Relaxed structures: I4/mcm TlInSe2(100) on F-43m GaAs(111)A

2 cells of TlInSe2(100) on 8 of GaAs(111)A, with [010] along [10-1]; the film is strained by +0.8% and −1.0% in the plane and +0.2% along its normal. The learned potential PET-MAD placed the film on the substrate, for up to three pairs of terminations. DFT then relaxed up to 6 Å on each side of the interface, with the rest of the substrate held and the rest of the film rigid, and the same atoms of each slab alone.

The interface (56 As, 56 Ga, 24 In, 48 Se and 24 Tl atoms), relaxed in r2SCAN+rVV10:
208
Lattice="7.9899 0 0 0 13.8389 0 0 0 60.48" pbc="T T F"
Ga 0 0.002 6.861
Ga 3.995 6.921 6.861
As 4 2.304 7.728
As 0.005 9.223 7.728
As 2.091 5.816 8.149
As 5.91 5.815 8.143
As 1.915 12.734 8.143
As 6.086 12.735 8.149
As 0.001 2.205 8.152
As 3.996 9.124 8.152
Ga 3.998 0.146 8.81
Ga 2.131 3.382 8.804
Ga 5.864 3.388 8.809
Ga 0.003 7.066 8.81
Ga 1.869 10.307 8.809
Ga 6.126 10.302 8.804
Ga 0.01 0 9.371
Ga 4.005 6.919 9.371
As 1.994 3.462 11.333
As 5.997 3.462 11.337
As 0.002 6.913 11.337
As 2.002 10.381 11.337
As 5.989 10.381 11.333
As 3.997 13.833 11.337
As 0.001 0.001 11.672
As 3.996 6.92 11.672
Ga 1.998 1.153 12.226
Ga 5.992 1.153 12.226
Ga 0 4.613 12.226
Ga 3.995 4.613 12.226
Ga 1.998 8.073 12.226
Ga 5.992 8.073 12.226
Ga 0 11.532 12.226
Ga 3.995 11.532 12.226
As 1.998 1.153 14.672
As 5.992 1.153 14.672
As 0 4.613 14.672
As 3.995 4.613 14.672
As 1.998 8.073 14.672
As 5.992 8.073 14.672
As 0 11.532 14.672
As 3.995 11.532 14.672
Ga 0 2.307 15.488
Ga 3.995 2.307 15.488
Ga 1.998 5.766 15.488
Ga 5.992 5.766 15.488
Ga 0 9.226 15.488
Ga 3.995 9.226 15.488
Ga 1.998 12.686 15.488
Ga 5.992 12.686 15.488
As 0 2.307 17.934
As 3.995 2.307 17.934
As 1.998 5.766 17.934
As 5.992 5.766 17.934
As 0 9.226 17.934
As 3.995 9.226 17.934
As 1.998 12.686 17.934
As 5.992 12.686 17.934
Ga 0 0 18.75
Ga 3.995 0 18.75
Ga 1.998 3.46 18.75
Ga 5.992 3.46 18.75
Ga 0 6.919 18.75
Ga 3.995 6.919 18.75
Ga 1.998 10.379 18.75
Ga 5.992 10.379 18.75
As 0 0 21.196
As 3.995 0 21.196
As 1.998 3.46 21.196
As 5.992 3.46 21.196
As 0 6.919 21.196
As 3.995 6.919 21.196
As 1.998 10.379 21.196
As 5.992 10.379 21.196
Ga 1.998 1.153 22.011
Ga 5.992 1.153 22.011
Ga 0 4.613 22.011
Ga 3.995 4.613 22.011
Ga 1.998 8.073 22.011
Ga 5.992 8.073 22.011
Ga 0 11.532 22.011
Ga 3.995 11.532 22.011
As 5.995 1.143 24.457
As 1.987 1.151 24.457
As 0.007 4.607 24.469
As 3.989 4.623 24.453
As 2.01 8.077 24.45
As 5.976 8.074 24.451
As 0.02 11.546 24.452
As 3.999 11.551 24.474
Ga 3.991 2.309 25.244
Ga 7.987 9.227 25.224
Ga 7.982 2.291 25.322
Ga 2.001 5.782 25.32
Ga 5.991 5.766 25.291
Ga 3.993 9.244 25.318
Ga 6.02 12.677 25.324
Ga 1.999 12.7 25.355
As 4.011 2.316 27.72
As 7.976 9.214 27.724
As 0.008 2.038 27.805
As 2.263 5.934 27.783
As 5.744 5.9 27.793
Ga 0.008 6.738 27.847
As 3.984 8.972 27.784
As 6.283 12.812 27.81
As 1.749 12.857 27.804
Ga 6.147 3.541 27.856
Ga 5.838 10.465 27.853
Ga 1.878 3.562 28.063
Ga 2.122 10.488 28.075
Ga 4.017 13.676 28.057
Se 4.436 0.125 30.711
Se 1.591 3.62 30.725
Se 4.434 7.065 30.701
Se 1.622 10.48 30.72
Tl 7.022 1.867 31.948
Tl 7.039 12.231 31.926
In 2.989 1.853 32.018
In 3.058 5.347 32.037
Tl 6.926 5.342 32.01
Tl 6.954 8.768 31.996
In 3.028 12.223 32.036
In 3.04 8.74 32.069
Se 1.56 0.11 33.379
Se 4.446 3.551 33.4
Se 1.548 7.027 33.412
Se 4.459 10.514 33.424
Se 5.644 0.102 34.573
Se 0.38 3.579 34.576
Se 5.628 7.022 34.588
Se 0.383 10.502 34.578
Tl 3.01 1.848 36.006
In 7.005 1.842 35.985
Tl 3.013 5.307 36
In 7.007 5.303 36.019
Tl 3.01 8.768 36.006
In 7.005 8.761 35.985
Tl 3.013 12.227 36
In 7.007 12.222 36.019
Se 0.393 0.13 37.414
Se 5.633 3.558 37.413
Se 0.393 7.049 37.414
Se 5.633 10.477 37.413
Se 4.386 0.129 38.634
Se 1.636 3.556 38.635
Se 4.386 7.048 38.634
Se 1.636 10.476 38.635
Tl 7.008 1.848 40.045
In 3.01 5.302 40.03
Tl 7.008 8.767 40.045
In 3.01 12.221 40.03
In 3.012 1.843 40.065
Tl 7.005 5.308 40.052
In 3.012 8.762 40.065
Tl 7.005 12.227 40.052
Se 1.638 0.098 41.459
Se 4.388 3.59 41.459
Se 1.638 7.018 41.459
Se 4.388 10.509 41.459
Se 5.631 0.097 42.68
Se 0.391 3.588 42.68
Se 5.631 7.016 42.68
Se 0.391 10.508 42.68
Tl 3.01 1.848 44.097
In 7.005 1.842 44.075
Tl 3.013 5.307 44.09
In 7.007 5.303 44.11
Tl 3.01 8.768 44.097
In 7.005 8.761 44.075
Tl 3.013 12.227 44.09
In 7.007 12.222 44.11
Se 0.393 0.13 45.504
Se 5.633 3.558 45.504
Se 0.393 7.049 45.504
Se 5.633 10.477 45.504
Se 4.386 0.129 46.725
Se 1.636 3.556 46.725
Se 4.386 7.048 46.725
Se 1.636 10.476 46.725
Tl 7.008 1.848 48.136
In 3.01 5.302 48.12
Tl 7.005 5.308 48.142
Tl 7.008 8.767 48.136
In 3.01 12.221 48.12
Tl 7.005 12.227 48.142
In 3.012 1.843 48.155
In 3.012 8.762 48.155
Se 1.626 0.102 49.532
Se 4.398 3.584 49.531
Se 1.626 7.022 49.532
Se 4.398 10.503 49.531
Se 5.604 0.114 50.803
Se 0.413 3.577 50.804
Se 5.604 7.033 50.803
Se 0.413 10.497 50.804
Tl 3.016 1.867 52.063
Tl 2.998 5.326 52.055
Tl 3.016 8.787 52.063
Tl 2.998 12.246 52.055
In 7.005 1.844 52.241
In 6.998 5.304 52.246
In 7.005 8.764 52.241
In 6.998 12.223 52.246
Se 0.438 0.114 53.545
Se 5.58 3.57 53.545
Se 0.438 7.034 53.545
Se 5.58 10.489 53.545

The strained slab of I4/mcm TlInSe2(100) alone (24 In, 48 Se and 24 Tl atoms), relaxed in r2SCAN+rVV10:
96
Lattice="7.9899 0 0 0 13.8389 0 0 0 36" pbc="T T F"
Se 1.881 3.334 6.568
Se 4.715 6.786 6.566
Se 1.898 10.238 6.581
Se 4.684 13.713 6.562
In 3.23 1.573 7.899
In 3.336 5.037 7.885
In 3.277 8.486 7.906
In 3.344 11.949 7.905
Tl 7.11 1.464 8.015
Tl 7.395 4.928 8.035
Tl 7.199 8.391 8.022
Tl 7.423 11.857 8.029
Se 4.708 3.281 9.319
Se 1.881 6.739 9.331
Se 4.733 10.196 9.326
Se 1.873 13.649 9.333
Se 0.688 3.313 10.537
Se 5.916 6.751 10.54
Se 0.687 10.227 10.542
Se 5.908 13.669 10.546
Tl 3.3 1.575 11.949
In 7.295 1.569 11.927
Tl 3.303 5.035 11.942
Tl 3.3 8.495 11.949
In 7.295 8.489 11.927
Tl 3.303 11.954 11.942
In 7.298 5.03 11.962
In 7.298 11.949 11.962
Se 5.923 3.285 13.356
Se 0.683 6.777 13.356
Se 5.923 10.205 13.356
Se 0.683 13.696 13.356
Se 1.927 3.284 14.577
Se 4.676 6.775 14.577
Se 1.927 10.203 14.577
Se 4.676 13.695 14.577
In 3.303 1.57 16.007
Tl 7.298 1.575 15.987
In 3.3 5.029 15.972
Tl 7.295 5.035 15.994
In 3.303 8.49 16.007
Tl 7.298 8.494 15.987
In 3.3 11.948 15.972
Tl 7.295 11.954 15.994
Se 4.678 3.317 17.401
Se 1.928 6.745 17.401
Se 4.678 10.236 17.401
Se 1.928 13.664 17.401
Se 0.681 3.316 18.622
Se 5.922 6.743 18.622
Se 0.681 10.235 18.622
Se 5.922 13.663 18.622
Tl 3.3 1.575 20.039
In 7.295 1.569 20.017
Tl 3.303 5.035 20.033
Tl 3.3 8.495 20.039
In 7.295 8.489 20.017
Tl 3.303 11.954 20.033
In 7.298 5.03 20.052
In 7.298 11.949 20.052
Se 5.923 3.285 21.447
Se 0.683 6.777 21.447
Se 5.923 10.205 21.447
Se 0.683 13.696 21.447
Se 1.927 3.284 22.668
Se 4.676 6.775 22.667
Se 1.927 10.203 22.668
Se 4.676 13.695 22.667
In 3.303 1.57 24.098
Tl 7.298 1.575 24.078
In 3.3 5.029 24.063
Tl 7.295 5.035 24.085
In 3.303 8.49 24.098
Tl 7.298 8.494 24.078
In 3.3 11.948 24.063
Tl 7.295 11.954 24.085
Se 4.689 3.311 25.473
Se 1.916 6.749 25.474
Se 4.689 10.23 25.473
Se 1.916 13.668 25.474
Se 0.704 3.304 26.746
Se 5.894 6.761 26.745
Se 0.704 10.224 26.746
Se 5.894 13.68 26.745
Tl 3.307 1.595 28.005
Tl 3.289 5.054 27.997
Tl 3.307 8.514 28.005
Tl 3.289 11.973 27.997
In 7.295 1.571 28.183
In 7.288 5.031 28.189
In 7.295 8.491 28.183
In 7.288 11.95 28.189
Se 5.87 3.297 29.487
Se 0.728 6.761 29.488
Se 5.87 10.217 29.487
Se 0.728 13.68 29.488

The interface (56 As, 56 Ga, 24 In, 48 Se and 24 Tl atoms), relaxed in r2SCAN+rVV10:
208
Lattice="7.9899 0 0 0 13.8389 0 0 0 60.48" pbc="T T F"
As 4.051 2.331 7.045
As 7.944 2.33 7.046
As 5.997 5.704 7.042
As 3.949 9.249 7.046
As 0.056 9.25 7.045
As 2.002 12.624 7.042
Ga 0.418 0.232 8.143
Ga 3.59 0.231 8.14
Ga 2.004 2.982 8.14
Ga 5.997 3.459 8.122
Ga 4.413 7.151 8.143
Ga 7.585 7.151 8.14
Ga 5.999 9.901 8.14
Ga 2.002 10.379 8.122
As 2 3.481 10.55
As 5.995 10.4 10.55
As 5.994 3.458 10.575
As 0.018 6.909 10.553
As 3.98 6.908 10.553
As 1.999 10.378 10.575
As 4.013 13.829 10.553
As 7.974 13.827 10.553
Ga 1.998 1.155 11.377
Ga 5.993 1.17 11.373
Ga 4.011 4.605 11.374
Ga 7.975 4.605 11.373
Ga 1.998 8.089 11.373
Ga 5.993 8.075 11.377
Ga 0.016 11.524 11.374
Ga 3.98 11.525 11.373
As 1.998 1.153 13.831
As 5.992 1.153 13.831
As 0 4.613 13.831
As 3.995 4.613 13.831
As 1.998 8.073 13.831
As 5.992 8.073 13.831
As 0 11.532 13.831
As 3.995 11.532 13.831
Ga 0 2.307 14.647
Ga 3.995 2.307 14.647
Ga 1.998 5.766 14.647
Ga 5.992 5.766 14.647
Ga 0 9.226 14.647
Ga 3.995 9.226 14.647
Ga 1.998 12.686 14.647
Ga 5.992 12.686 14.647
As 0 2.307 17.093
As 3.995 2.307 17.093
As 1.998 5.766 17.093
As 5.992 5.766 17.093
As 0 9.226 17.093
As 3.995 9.226 17.093
As 1.998 12.686 17.093
As 5.992 12.686 17.093
Ga 0 0 17.908
Ga 3.995 0 17.908
Ga 1.998 3.46 17.908
Ga 5.992 3.46 17.908
Ga 0 6.919 17.908
Ga 3.995 6.919 17.908
Ga 1.998 10.379 17.908
Ga 5.992 10.379 17.908
As 0 0 20.355
As 3.995 0 20.355
As 1.998 3.46 20.355
As 5.992 3.46 20.355
As 0 6.919 20.355
As 3.995 6.919 20.355
As 1.998 10.379 20.355
As 5.992 10.379 20.355
Ga 1.998 1.153 21.17
Ga 5.992 1.153 21.17
Ga 0 4.613 21.17
Ga 3.995 4.613 21.17
Ga 1.998 8.073 21.17
Ga 5.992 8.073 21.17
Ga 0 11.532 21.17
Ga 3.995 11.532 21.17
As 1.998 1.153 23.617
As 5.992 1.153 23.617
As 0 4.613 23.617
As 3.995 4.613 23.617
As 1.998 8.073 23.617
As 5.992 8.073 23.617
As 0 11.532 23.617
As 3.995 11.532 23.617
Ga 5.981 12.695 24.295
Ga 3.976 2.321 24.373
Ga 2.01 5.747 24.378
Ga 7.986 2.284 24.484
Ga 5.992 5.775 24.536
Ga 0.002 9.227 24.477
Ga 3.997 9.216 24.477
Ga 1.986 12.701 24.484
As 5.784 12.633 26.656
As 3.906 2.402 26.814
As 1.968 5.721 26.783
As 0.014 9.244 26.93
As 7.892 2.079 27.009
As 3.992 9.248 26.96
As 1.886 12.768 26.995
As 5.812 5.933 27.057
Ga 6.006 3.565 27.213
Ga 3.963 0.117 27.575
Ga 1.837 3.455 27.625
Ga 0.018 6.864 27.701
Ga 5.998 10.433 27.739
Ga 2.039 10.452 27.74
Ga 7.66 13.411 27.936
Ga 3.377 7.223 28.194
As 1.326 7.421 29.709
Se 4.788 0.852 29.8
As 6.76 11.621 29.753
Se 1.432 3.494 30.068
Se 4.894 7.37 30.239
Se 2.314 10.952 30.19
In 4.46 12.335 31.053
In 2.797 5.744 31.217
In 3.15 2.107 31.409
Tl 7.461 9.314 31.578
Tl 7.237 5.915 31.749
In 3.38 9.026 31.692
Tl 6.958 2.379 31.871
Tl 0.099 13.046 32.012
Se 4.397 4.063 32.57
Se 2.763 0.082 32.876
Se 4.859 10.667 33.091
Se 2.097 7.376 33.267
Se 0.795 3.829 34.189
Se 0.857 10.794 34.241
Se 6.043 0.386 34.326
Se 6.033 7.277 34.327
In 7.474 2.107 35.649
In 7.474 9.027 35.649
Tl 3.479 2.113 35.671
Tl 3.482 5.572 35.664
In 7.477 5.568 35.684
Tl 3.479 9.033 35.671
Tl 3.482 12.492 35.664
In 7.477 12.487 35.684
Se 0.862 0.395 37.078
Se 6.102 3.823 37.078
Se 0.862 7.314 37.078
Se 6.102 10.743 37.078
Se 4.855 0.394 38.299
Se 2.106 3.822 38.299
Se 4.855 7.313 38.299
Se 2.106 10.741 38.299
In 3.482 2.108 39.729
Tl 7.477 2.113 39.709
In 3.479 5.567 39.694
Tl 7.474 5.573 39.716
In 3.482 9.027 39.729
Tl 7.477 9.032 39.709
In 3.479 12.486 39.694
Tl 7.474 12.492 39.716
Se 2.107 0.364 41.123
Se 4.857 3.855 41.123
Se 2.107 7.283 41.123
Se 4.857 10.774 41.123
Se 6.101 0.362 42.344
Se 0.86 3.853 42.344
Se 6.101 7.281 42.344
Se 0.86 10.773 42.344
In 7.474 2.107 43.739
In 7.474 9.027 43.739
Tl 3.479 2.113 43.761
Tl 3.482 5.572 43.755
In 7.477 5.568 43.774
Tl 3.479 9.033 43.761
Tl 3.482 12.492 43.755
In 7.477 12.487 43.774
Se 0.862 0.395 45.168
Se 6.102 3.823 45.168
Se 0.862 7.314 45.168
Se 6.102 10.743 45.168
Se 4.855 0.394 46.389
Se 2.106 3.822 46.39
Se 4.855 7.313 46.389
Se 2.106 10.741 46.39
In 3.482 2.108 47.82
Tl 7.477 2.113 47.8
In 3.479 5.567 47.785
Tl 7.474 5.573 47.806
In 3.482 9.027 47.82
Tl 7.477 9.032 47.8
In 3.479 12.486 47.785
Tl 7.474 12.492 47.806
Se 2.095 0.367 49.196
Se 4.868 3.849 49.195
Se 2.095 7.287 49.196
Se 4.868 10.768 49.195
Se 6.073 0.379 50.467
Se 0.883 3.842 50.468
Se 6.073 7.298 50.467
Se 0.883 10.762 50.468
Tl 3.486 2.132 51.727
Tl 3.467 5.591 51.719
Tl 3.486 9.052 51.727
Tl 3.467 12.511 51.719
In 7.474 2.109 51.905
In 7.467 5.569 51.911
In 7.474 9.029 51.905
In 7.467 12.488 51.911
Se 0.907 0.379 53.21
Se 6.049 3.835 53.209
Se 0.907 7.299 53.21
Se 6.049 10.755 53.209
